Relaxed structures from a DFT study of Sc on Ru's site at the basal ⟨a⟩ edge dislocation in Ru (P63/mmc)

They can include metastable forms and reference structures, such as a clean host or a free molecule. Learned potentials proposed many of the starting structures, and made any amorphous part.

The defect in the dipole's cell (Ru743Sc), relaxed in PBEsol with the first 504 atoms held:
744
Lattice="41.8698 0 0 0.0729 25.5336 2.3305 0 0 9.3219" pbc="T T T"
Ru 9.901 5.577 0.554
Ru 4.471 1.298 0.74
Ru 15.733 1.311 0.733
Ru 7.262 1.406 0.698
Ru 10.095 1.443 0.69
Ru 12.938 1.419 0.696
Ru 4.173 5.471 0.749
Ru 16.022 5.474 0.738
Ru 7.103 5.578 0.681
Ru 13.245 5.621 0.669
Ru 21.319 1.009 0.784
Ru 40.768 1.008 0.784
Ru 1.676 1.15 0.764
Ru 18.534 1.159 0.763
Ru 29.698 4.915 0.788
Ru 32.416 4.92 0.789
Ru 26.981 4.971 0.786
Ru 35.134 4.976 0.785
Ru 24.264 5.072 0.781
Ru 37.849 5.077 0.781
Ru 21.541 5.201 0.775
Ru 40.57 5.202 0.775
Ru 1.43 5.335 0.768
Ru 18.815 5.339 0.767
Ru 8.628 3.496 1.405
Ru 11.547 3.532 1.365
Ru 0.19 3.17 1.537
Ru 20.036 3.173 1.536
Ru 2.963 3.311 1.514
Ru 17.249 3.324 1.504
Ru 5.788 3.47 1.456
Ru 14.428 3.473 1.461
Ru 31.063 7.032 1.546
Ru 25.691 7.139 1.548
Ru 28.376 7.061 1.546
Ru 33.751 7.065 1.547
Ru 36.436 7.144 1.549
Ru 23.187 11.537 1.545
Ru 38.963 11.541 1.546
Ru 22.799 3.031 1.552
Ru 39.3 3.033 1.553
Ru 23.013 7.254 1.551
Ru 39.115 7.257 1.551
Ru 20.35 7.39 1.56
Ru 41.782 7.389 1.557
Ru 2.553 7.53 1.575
Ru 17.712 7.539 1.58
Ru 5.15 7.698 1.622
Ru 15.136 7.723 1.636
Ru 20.576 11.691 1.563
Ru 41.578 11.687 1.561
Ru 2.316 11.837 1.58
Ru 17.971 11.848 1.583
Ru 4.92 11.984 1.602
Ru 15.368 11.998 1.605
Ru 7.533 12.089 1.621
Ru 10.146 12.115 1.636
Ru 12.755 12.094 1.623
Ru 20.738 16.004 1.55
Ru 41.43 16 1.55
Ru 2.19 16.139 1.56
Ru 18.112 16.15 1.561
Ru 4.835 16.262 1.568
Ru 7.493 16.35 1.574
Ru 15.468 16.273 1.569
Ru 10.153 16.38 1.577
Ru 12.812 16.356 1.575
Ru 7.663 7.888 1.708
Ru 12.62 7.874 1.74
Ru 10.159 7.818 1.769
Ru 11.422 5.6 2.842
Ru 8.68 5.588 2.918
Ru 8.665 1.425 3.028
Ru 11.523 1.447 3.008
Ru 14.332 1.374 3.049
Ru 5.598 5.536 3.048
Ru 0.287 1.079 3.105
Ru 19.927 1.083 3.104
Ru 3.072 1.224 3.084
Ru 17.135 1.235 3.081
Ru 5.876 1.366 3.051
Ru 28.34 4.937 3.118
Ru 33.775 4.941 3.117
Ru 25.622 5.018 3.114
Ru 36.492 5.023 3.114
Ru 22.904 5.135 3.109
Ru 39.209 5.138 3.109
Ru 0.062 5.268 3.103
Ru 20.179 5.269 3.102
Ru 2.804 5.402 3.094
Ru 17.424 5.408 3.087
Ru 14.637 5.551 3.055
Ru 28.409 9.181 3.082
Ru 31.069 9.156 3.08
Ru 33.728 9.185 3.083
Ru 25.753 9.265 3.088
Ru 36.386 9.271 3.089
Ru 23.11 9.389 3.096
Ru 39.031 9.393 3.096
Ru 20.483 9.535 3.108
Ru 41.662 9.532 3.106
Ru 2.405 9.682 3.123
Ru 17.877 9.694 3.126
Ru 20.646 13.848 3.094
Ru 41.514 13.845 3.095
Ru 2.259 13.991 3.11
Ru 18.035 14.002 3.112
Ru 4.883 14.128 3.126
Ru 15.413 14.139 3.127
Ru 7.516 14.218 3.138
Ru 12.781 14.225 3.141
Ru 10.149 14.255 3.145
Ru 2.106 18.274 3.105
Ru 18.208 18.285 3.106
Ru 4.784 18.389 3.108
Ru 15.529 18.399 3.109
Ru 7.47 18.469 3.11
Ru 10.157 18.503 3.111
Ru 12.845 18.476 3.11
Ru 1.918 22.499 3.104
Ru 18.419 22.509 3.104
Ru 4.67 22.621 3.091
Ru 15.664 22.633 3.09
Ru 7.418 22.709 3.08
Ru 10.166 22.745 3.076
Ru 12.916 22.717 3.08
Ru 4.992 9.849 3.151
Ru 15.295 9.866 3.158
Ru 7.577 9.971 3.202
Ru 10.145 9.992 3.228
Ru 12.716 9.982 3.209
Ru 10.095 3.496 3.707
Ru 12.965 3.523 3.729
Ru 4.374 3.387 3.818
Ru 15.847 3.402 3.819
Ru 7.219 3.535 3.766
Ru 6.004 24.78 3.836
Ru 14.339 24.794 3.835
Ru 8.776 24.852 3.818
Ru 11.563 24.857 3.816
Ru 24.178 2.965 3.89
Ru 37.924 2.969 3.89
Ru 21.42 3.101 3.875
Ru 40.679 3.101 3.876
Ru 1.574 3.241 3.858
Ru 18.645 3.248 3.851
Ru 29.719 7.038 3.877
Ru 32.407 7.041 3.877
Ru 27.032 7.095 3.877
Ru 35.094 7.098 3.878
Ru 24.351 7.192 3.88
Ru 37.776 7.198 3.88
Ru 21.679 7.32 3.885
Ru 40.451 7.322 3.884
Ru 1.236 7.458 3.894
Ru 19.028 7.463 3.896
Ru 3.858 7.61 3.922
Ru 16.419 7.627 3.931
Ru 24.496 11.463 3.868
Ru 37.652 11.47 3.869
Ru 21.881 11.614 3.884
Ru 40.271 11.614 3.884
Ru 1.012 11.762 3.901
Ru 19.273 11.769 3.903
Ru 3.618 11.914 3.922
Ru 16.671 11.926 3.925
Ru 6.225 12.043 3.942
Ru 14.065 12.057 3.946
Ru 0.873 16.07 3.886
Ru 19.427 16.079 3.886
Ru 3.511 16.205 3.895
Ru 16.792 16.215 3.895
Ru 6.163 16.311 3.901
Ru 14.141 16.321 3.902
Ru 8.823 16.374 3.906
Ru 11.482 16.376 3.906
Ru 0.649 20.329 3.881
Ru 19.677 20.339 3.882
Ru 3.369 20.455 3.876
Ru 16.955 20.466 3.876
Ru 6.086 20.557 3.871
Ru 8.803 20.618 3.868
Ru 11.521 20.618 3.868
Ru 14.239 20.567 3.871
Ru 0.451 24.524 3.873
Ru 19.899 24.53 3.872
Ru 3.228 24.663 3.855
Ru 17.116 24.674 3.852
Ru 6.408 7.809 3.983
Ru 13.884 7.835 4.021
Ru 8.841 12.116 3.961
Ru 11.449 12.112 3.962
Ru 8.9 7.882 4.086
Ru 11.399 7.853 4.086
Ru 10.269 5.571 5.209
Ru 13.051 5.58 5.301
Ru 21.319 1.009 5.445
Ru 40.768 1.008 5.445
Ru 1.677 1.151 5.426
Ru 18.533 1.158 5.423
Ru 4.471 1.296 5.399
Ru 15.732 1.314 5.398
Ru 7.263 1.408 5.362
Ru 10.099 1.441 5.35
Ru 12.938 1.415 5.354
Ru 29.699 4.918 5.45
Ru 32.417 4.917 5.449
Ru 26.981 4.971 5.446
Ru 35.133 4.976 5.447
Ru 24.264 5.072 5.442
Ru 37.85 5.078 5.442
Ru 21.542 5.2 5.436
Ru 40.57 5.203 5.437
Ru 1.424 5.335 5.429
Ru 18.805 5.34 5.428
Ru 4.2 5.466 5.408
Ru 16.055 5.485 5.403
Ru 6.974 5.611 5.356
Ru 27.08 9.217 5.416
Ru 29.738 9.161 5.411
Ru 32.398 9.161 5.412
Ru 35.058 9.222 5.416
Ru 24.429 9.324 5.422
Ru 37.711 9.328 5.423
Ru 21.794 9.461 5.431
Ru 40.349 9.462 5.431
Ru 1.101 9.605 5.444
Ru 19.177 9.613 5.447
Ru 21.949 13.77 5.415
Ru 40.21 13.77 5.416
Ru 0.951 13.918 5.433
Ru 19.341 13.926 5.434
Ru 3.57 14.062 5.449
Ru 0.77 18.21 5.434
Ru 19.542 18.219 5.433
Ru 3.444 18.335 5.437
Ru 16.87 18.346 5.438
Ru 6.126 18.435 5.439
Ru 14.188 18.442 5.44
Ru 8.813 18.493 5.441
Ru 11.502 18.498 5.441
Ru 0.54 22.431 5.442
Ru 19.799 22.439 5.442
Ru 3.295 22.563 5.428
Ru 17.041 22.574 5.428
Ru 6.044 22.671 5.416
Ru 8.793 22.734 5.408
Ru 11.54 22.739 5.406
Ru 14.29 22.681 5.415
Ru 3.703 9.761 5.466
Ru 16.585 9.782 5.469
Ru 6.28 9.925 5.505
Ru 14.003 9.938 5.516
Ru 16.725 14.076 5.45
Ru 6.198 14.183 5.463
Ru 8.833 14.246 5.474
Ru 14.098 14.19 5.466
Ru 11.465 14.251 5.474
Ru 8.864 9.995 5.552
Ru 11.425 9.997 5.553
Ru 8.654 3.524 6.037
Ru 5.778 3.46 6.131
Ru 11.563 3.492 6.06
Ru 14.411 3.491 6.104
Ru 10.173 24.868 6.145
Ru 22.8 3.03 6.213
Ru 39.301 3.033 6.214
Ru 0.189 3.17 6.199
Ru 20.034 3.174 6.195
Ru 2.968 3.313 6.171
Ru 17.253 3.323 6.17
Ru 31.063 7.032 6.207
Ru 25.691 7.139 6.209
Ru 28.375 7.061 6.207
Ru 33.75 7.065 6.208
Ru 36.436 7.144 6.209
Ru 23.013 7.254 6.212
Ru 39.115 7.258 6.212
Ru 20.35 7.39 6.219
Ru 41.782 7.389 6.219
Ru 2.556 7.528 6.234
Ru 17.717 7.541 6.242
Ru 23.187 11.538 6.206
Ru 38.963 11.541 6.207
Ru 20.576 11.691 6.224
Ru 41.578 11.687 6.222
Ru 2.316 11.837 6.241
Ru 17.971 11.849 6.244
Ru 20.739 16.005 6.21
Ru 41.43 15.999 6.211
Ru 2.19 16.139 6.221
Ru 18.112 16.15 6.222
Ru 4.835 16.262 6.229
Ru 7.493 16.349 6.235
Ru 15.468 16.273 6.23
Ru 10.152 16.38 6.238
Ru 12.812 16.356 6.235
Ru 2.01 20.394 6.209
Ru 18.316 20.404 6.209
Ru 4.727 20.509 6.204
Ru 15.597 20.52 6.204
Ru 7.445 20.594 6.2
Ru 10.162 20.626 6.198
Ru 12.879 20.6 6.2
Ru 21.291 24.456 6.213
Ru 40.931 24.453 6.213
Ru 1.84 24.595 6.194
Ru 18.507 24.604 6.193
Ru 4.617 24.726 6.174
Ru 15.727 24.736 6.174
Ru 7.388 24.823 6.159
Ru 12.949 24.831 6.153
Ru 5.148 7.696 6.282
Ru 15.139 7.734 6.302
Ru 4.92 11.984 6.263
Ru 15.369 11.998 6.266
Ru 7.533 12.088 6.28
Ru 10.145 12.115 6.297
Ru 12.755 12.094 6.286
Ru 10.139 7.82 6.431
Ru 7.669 7.877 6.381
Ru 12.633 7.89 6.387
Ru 8.727 5.606 7.514
Ru 11.46 5.591 7.553
Ru 3.073 1.223 7.745
Ru 17.135 1.237 7.741
Ru 5.872 1.363 7.715
Ru 8.673 1.441 7.674
Ru 11.529 1.432 7.689
Ru 14.325 1.382 7.705
Ru 5.578 5.539 7.727
Ru 14.614 5.551 7.693
Ru 28.409 9.181 7.743
Ru 31.068 9.156 7.74
Ru 33.728 9.184 7.744
Ru 25.753 9.266 7.749
Ru 7.418 22.709 7.742
Ru 10.167 22.744 7.737
Ru 12.915 22.716 7.74
Ru 0.286 1.079 7.766
Ru 19.926 1.083 7.765
Ru 28.34 4.937 7.779
Ru 33.775 4.941 7.779
Ru 25.622 5.018 7.775
Ru 36.492 5.023 7.775
Ru 22.904 5.135 7.77
Ru 39.209 5.138 7.77
Ru 0.06 5.268 7.764
Ru 20.178 5.269 7.763
Ru 2.807 5.401 7.752
Ru 17.427 5.41 7.752
Ru 36.386 9.271 7.75
Ru 23.109 9.389 7.757
Ru 39.031 9.393 7.757
Ru 20.483 9.535 7.768
Ru 41.662 9.532 7.768
Ru 2.405 9.682 7.783
Ru 17.878 9.694 7.788
Ru 4.992 9.846 7.812
Ru 15.296 9.871 7.82
Ru 20.646 13.849 7.755
Ru 41.515 13.844 7.756
Ru 2.259 13.991 7.771
Ru 18.035 14.002 7.772
Ru 4.883 14.127 7.786
Ru 15.413 14.14 7.789
Ru 7.516 14.219 7.8
Ru 12.781 14.225 7.801
Ru 10.149 14.255 7.806
Ru 2.105 18.275 7.767
Ru 18.207 18.285 7.767
Ru 4.785 18.389 7.769
Ru 15.53 18.399 7.77
Ru 7.469 18.47 7.771
Ru 10.158 18.503 7.772
Ru 12.845 18.476 7.771
Ru 1.919 22.499 7.765
Ru 18.419 22.508 7.765
Ru 4.671 22.622 7.751
Ru 15.664 22.633 7.752
Ru 7.572 9.978 7.861
Ru 10.147 9.992 7.889
Ru 12.711 9.979 7.872
Ru 7.233 3.523 8.403
Ru 10.09 3.501 8.373
Ru 12.978 3.547 8.415
Ru 21.419 3.101 8.536
Ru 40.678 3.101 8.538
Ru 1.576 3.241 8.517
Ru 18.647 3.249 8.515
Ru 4.365 3.387 8.488
Ru 15.836 3.402 8.469
Ru 29.719 7.039 8.538
Ru 32.407 7.04 8.538
Ru 27.032 7.094 8.539
Ru 35.094 7.1 8.539
Ru 24.351 7.193 8.541
Ru 37.776 7.197 8.541
Ru 21.679 7.32 8.545
Ru 40.451 7.322 8.545
Ru 24.496 11.464 8.529
Ru 37.652 11.469 8.53
Ru 21.881 11.613 8.545
Ru 40.271 11.614 8.545
Ru 0.873 16.071 8.547
Ru 19.428 16.078 8.547
Ru 0.649 20.33 8.542
Ru 19.678 20.338 8.543
Ru 3.37 20.455 8.537
Ru 16.956 20.466 8.537
Ru 6.086 20.557 8.532
Ru 8.803 20.615 8.529
Ru 11.521 20.622 8.529
Ru 14.238 20.566 8.532
Ru 0.45 24.524 8.534
Ru 19.899 24.531 8.533
Ru 3.229 24.663 8.515
Ru 17.116 24.675 8.513
Ru 6.003 24.781 8.498
Ru 8.778 24.85 8.479
Ru 14.338 24.793 8.495
Ru 11.565 24.858 8.479
Ru 24.178 2.964 8.551
Ru 37.923 2.969 8.551
Ru 1.237 7.458 8.554
Ru 19.03 7.463 8.559
Ru 3.858 7.607 8.583
Ru 16.42 7.631 8.595
Ru 1.012 11.762 8.562
Ru 19.273 11.769 8.564
Ru 3.618 11.912 8.583
Ru 16.671 11.928 8.587
Ru 6.224 12.047 8.604
Ru 8.841 12.112 8.62
Ru 11.449 12.118 8.625
Ru 14.064 12.053 8.607
Ru 3.511 16.204 8.556
Ru 16.792 16.216 8.557
Ru 6.163 16.312 8.562
Ru 14.141 16.32 8.564
Ru 8.823 16.373 8.567
Ru 11.483 16.377 8.567
Ru 6.411 7.811 8.66
Ru 13.888 7.837 8.66
Ru 8.905 7.877 8.739
Ru 11.405 7.865 8.753
Ru 27.08 9.218 10.076
Ru 29.738 9.159 10.072
Ru 32.398 9.162 10.073
Ru 35.058 9.221 10.077
Ru 24.429 9.323 10.083
Ru 37.71 9.328 10.084
Ru 21.794 9.461 10.093
Ru 40.349 9.461 10.092
Ru 1.102 9.605 10.105
Ru 19.177 9.613 10.107
Ru 3.701 9.763 10.126
Ru 16.581 9.779 10.133
Ru 21.949 13.771 10.076
Ru 40.21 13.77 10.077
Ru 0.951 13.918 10.094
Ru 19.341 13.926 10.095
Ru 3.57 14.063 10.11
Ru 16.725 14.075 10.112
Ru 6.198 14.181 10.124
Ru 8.833 14.248 10.134
Ru 11.465 14.249 10.136
Ru 14.098 14.192 10.126
Ru 0.77 18.21 10.094
Ru 19.542 18.219 10.095
Ru 3.444 18.335 10.098
Ru 16.87 18.346 10.099
Ru 6.126 18.434 10.101
Ru 14.188 18.444 10.101
Ru 8.813 18.495 10.102
Ru 11.502 18.497 10.102
Ru 0.54 22.431 10.102
Ru 19.8 22.439 10.104
Ru 3.295 22.563 10.089
Ru 17.041 22.575 10.089
Ru 6.044 22.671 10.077
Ru 8.793 22.735 10.068
Ru 11.541 22.739 10.069
Ru 14.289 22.68 10.076
Ru 6.283 9.923 10.167
Ru 14.004 9.938 10.177
Ru 8.863 10.001 10.21
Ru 11.424 9.991 10.218
Ru 4.617 24.724 10.837
Ru 15.725 24.739 10.833
Ru 7.392 24.823 10.816
Ru 12.953 24.833 10.817
Ru 10.167 24.869 10.807
Ru 2.01 20.394 10.87
Ru 18.316 20.404 10.87
Ru 4.728 20.509 10.865
Ru 15.597 20.52 10.865
Ru 7.445 20.593 10.861
Ru 10.162 20.626 10.859
Ru 12.88 20.6 10.861
Ru 21.292 24.456 10.874
Ru 40.932 24.453 10.874
Ru 1.84 24.595 10.855
Ru 18.506 24.604 10.854
Ru 29.663 0.645 0.809
Ru 26.877 0.747 0.805
Ru 32.431 0.651 0.809
Ru 35.22 0.758 0.804
Ru 24.096 0.874 0.796
Ru 37.997 0.879 0.795
Ru 28.436 11.302 1.527
Ru 31.072 11.272 1.522
Ru 33.71 11.306 1.528
Ru 25.806 11.401 1.536
Ru 36.341 11.409 1.537
Ru 31.075 15.492 1.476
Ru 33.655 15.548 1.505
Ru 28.505 15.553 1.497
Ru 25.932 15.69 1.528
Ru 36.226 15.705 1.531
Ru 23.346 15.851 1.541
Ru 38.817 15.853 1.544
Ru 28.31 2.811 1.567
Ru 31.051 2.762 1.569
Ru 33.794 2.818 1.566
Ru 25.557 2.907 1.56
Ru 36.547 2.914 1.561
Ru 31.068 17.575 2.918
Ru 28.621 17.66 3.024
Ru 33.53 17.683 3.015
Ru 31.042 0.633 3.14
Ru 28.278 0.68 3.141
Ru 33.824 0.694 3.138
Ru 25.488 0.806 3.131
Ru 36.607 0.814 3.13
Ru 22.705 0.942 3.12
Ru 39.384 0.944 3.119
Ru 31.057 4.906 3.115
Ru 28.459 13.431 3.056
Ru 31.078 13.388 3.052
Ru 33.695 13.438 3.06
Ru 25.853 13.544 3.067
Ru 36.301 13.554 3.069
Ru 23.252 13.694 3.08
Ru 38.904 13.698 3.082
Ru 26.093 17.84 3.054
Ru 36.07 17.859 3.062
Ru 23.503 18.005 3.088
Ru 38.671 18.007 3.092
Ru 20.869 18.147 3.1
Ru 41.312 18.14 3.101
Ru 23.93 22.229 3.13
Ru 38.285 22.232 3.129
Ru 21.172 22.369 3.116
Ru 41.04 22.365 3.115
Ru 29.561 21.98 3.175
Ru 32.684 21.989 3.185
Ru 26.744 22.097 3.16
Ru 35.489 22.105 3.152
Ru 29.788 15.498 3.817
Ru 32.369 15.507 3.82
Ru 27.217 15.606 3.841
Ru 34.941 15.62 3.848
Ru 29.681 2.782 3.9
Ru 32.421 2.787 3.898
Ru 26.935 2.851 3.894
Ru 35.169 2.86 3.893
Ru 27.119 11.343 3.861
Ru 29.753 11.279 3.854
Ru 32.392 11.281 3.855
Ru 35.027 11.349 3.863
Ru 24.642 15.771 3.866
Ru 37.517 15.781 3.867
Ru 22.045 15.928 3.877
Ru 40.12 15.927 3.878
Ru 27.886 19.936 3.945
Ru 34.359 19.934 3.942
Ru 25.122 20.072 3.899
Ru 37.079 20.077 3.895
Ru 22.387 20.201 3.889
Ru 39.814 20.198 3.888
Ru 31.117 23.998 3.931
Ru 28.276 24.12 3.921
Ru 33.969 24.135 3.916
Ru 25.461 24.247 3.898
Ru 36.77 24.256 3.898
Ru 22.674 24.389 3.887
Ru 39.552 24.389 3.886
Sc 31.109 19.888 4.026
Ru 29.86 17.579 5.326
Ru 32.301 17.589 5.323
Ru 29.767 13.396 5.385
Ru 32.387 13.4 5.384
Ru 27.152 13.478 5.39
Ru 35 13.491 5.393
Ru 24.553 13.619 5.404
Ru 37.602 13.625 5.405
Ru 27.36 17.748 5.351
Ru 34.798 17.773 5.379
Ru 24.809 17.929 5.409
Ru 37.362 17.936 5.415
Ru 22.191 18.077 5.425
Ru 39.987 18.074 5.427
Ru 29.667 0.647 5.474
Ru 26.883 0.739 5.466
Ru 32.431 0.654 5.473
Ru 35.218 0.754 5.464
Ru 24.097 0.873 5.456
Ru 37.997 0.879 5.456
Ru 28.178 22.005 5.507
Ru 34.059 22.023 5.49
Ru 25.325 22.16 5.471
Ru 36.895 22.166 5.47
Ru 22.553 22.299 5.453
Ru 39.662 22.298 5.45
Ru 31.123 21.938 5.588
Ru 31.081 15.479 6.148
Ru 28.31 2.808 6.226
Ru 31.052 2.773 6.231
Ru 33.794 2.816 6.227
Ru 25.558 2.906 6.22
Ru 36.547 2.914 6.22
Ru 28.435 11.301 6.188
Ru 31.073 11.269 6.186
Ru 33.711 11.307 6.189
Ru 25.805 11.401 6.197
Ru 36.341 11.408 6.198
Ru 28.501 15.531 6.154
Ru 33.653 15.548 6.162
Ru 25.931 15.688 6.188
Ru 36.227 15.702 6.191
Ru 23.346 15.85 6.202
Ru 38.816 15.854 6.204
Ru 26.507 20.009 6.247
Ru 35.698 20.018 6.244
Ru 23.745 20.135 6.224
Ru 38.456 20.135 6.223
Ru 21.029 20.269 6.216
Ru 41.169 20.263 6.216
Ru 32.544 24.079 6.244
Ru 26.873 24.166 6.235
Ru 35.365 24.18 6.234
Ru 24.066 24.318 6.223
Ru 38.163 24.323 6.222
Ru 32.982 19.855 6.329
Ru 29.693 24.044 6.267
Ru 29.238 19.827 6.355
Ru 31.038 17.655 7.612
Ru 28.458 13.431 7.719
Ru 31.076 13.391 7.715
Ru 33.694 13.436 7.721
Ru 25.852 13.544 7.727
Ru 36.301 13.555 7.73
Ru 23.252 13.695 7.741
Ru 38.904 13.698 7.743
Ru 28.596 17.629 7.657
Ru 33.546 17.648 7.671
Ru 26.088 17.842 7.72
Ru 36.065 17.859 7.728
Ru 23.502 18.005 7.749
Ru 31.047 0.636 7.803
Ru 28.273 0.684 7.795
Ru 33.822 0.7 7.8
Ru 25.487 0.807 7.791
Ru 36.608 0.818 7.789
Ru 22.705 0.942 7.781
Ru 39.385 0.944 7.78
Ru 31.057 4.902 7.777
Ru 38.672 18.006 7.751
Ru 20.868 18.146 7.761
Ru 41.312 18.14 7.762
Ru 32.648 21.97 7.836
Ru 26.732 22.091 7.815
Ru 35.492 22.099 7.817
Ru 23.937 22.228 7.793
Ru 38.282 22.232 7.788
Ru 21.17 22.37 7.777
Ru 41.04 22.365 7.776
Ru 29.666 21.879 7.88
Ru 27.119 11.345 8.523
Ru 29.754 11.28 8.517
Ru 32.391 11.281 8.517
Ru 35.027 11.353 8.524
Ru 29.792 15.508 8.472
Ru 32.359 15.514 8.476
Ru 27.211 15.599 8.51
Ru 34.939 15.62 8.512
Ru 24.641 15.771 8.525
Ru 37.518 15.779 8.528
Ru 22.044 15.928 8.539
Ru 40.12 15.927 8.539
Ru 22.383 20.202 8.55
Ru 39.81 20.199 8.548
Ru 22.675 24.389 8.547
Ru 39.551 24.39 8.547
Ru 29.681 2.782 8.56
Ru 32.421 2.787 8.561
Ru 26.935 2.853 8.554
Ru 35.17 2.862 8.554
Ru 27.865 19.927 8.606
Ru 34.259 19.97 8.603
Ru 25.128 20.073 8.562
Ru 37.095 20.072 8.56
Ru 31.123 24.015 8.6
Ru 28.297 24.088 8.57
Ru 33.96 24.122 8.571
Ru 25.463 24.247 8.56
Ru 36.77 24.256 8.558
Ru 31.485 19.865 8.713
Ru 29.868 17.629 9.935
Ru 29.766 13.403 10.043
Ru 32.386 13.409 10.045
Ru 32.288 17.614 9.973
Ru 27.354 17.747 10.031
Ru 34.8 17.766 10.032
Ru 27.155 13.483 10.055
Ru 34.999 13.489 10.055
Ru 24.553 13.619 10.064
Ru 37.602 13.626 10.067
Ru 24.81 17.929 10.068
Ru 37.362 17.938 10.074
Ru 22.19 18.076 10.087
Ru 39.987 18.073 10.089
Ru 25.33 22.162 10.136
Ru 36.892 22.166 10.129
Ru 22.551 22.299 10.113
Ru 39.664 22.299 10.112
Ru 28.152 22.016 10.159
Ru 34.081 22.053 10.164
Ru 31.117 21.868 10.259
Ru 29.236 19.836 10.938
Ru 32.975 19.865 10.93
Ru 26.507 20.01 10.914
Ru 35.698 20.016 10.897
Ru 23.743 20.135 10.884
Ru 38.457 20.136 10.884
Ru 21.029 20.269 10.877
Ru 41.169 20.262 10.876
Ru 29.704 24.058 10.901
Ru 32.525 24.056 10.904
Ru 26.866 24.178 10.896
Ru 35.374 24.195 10.896
Ru 24.066 24.319 10.884
Ru 38.161 24.323 10.883
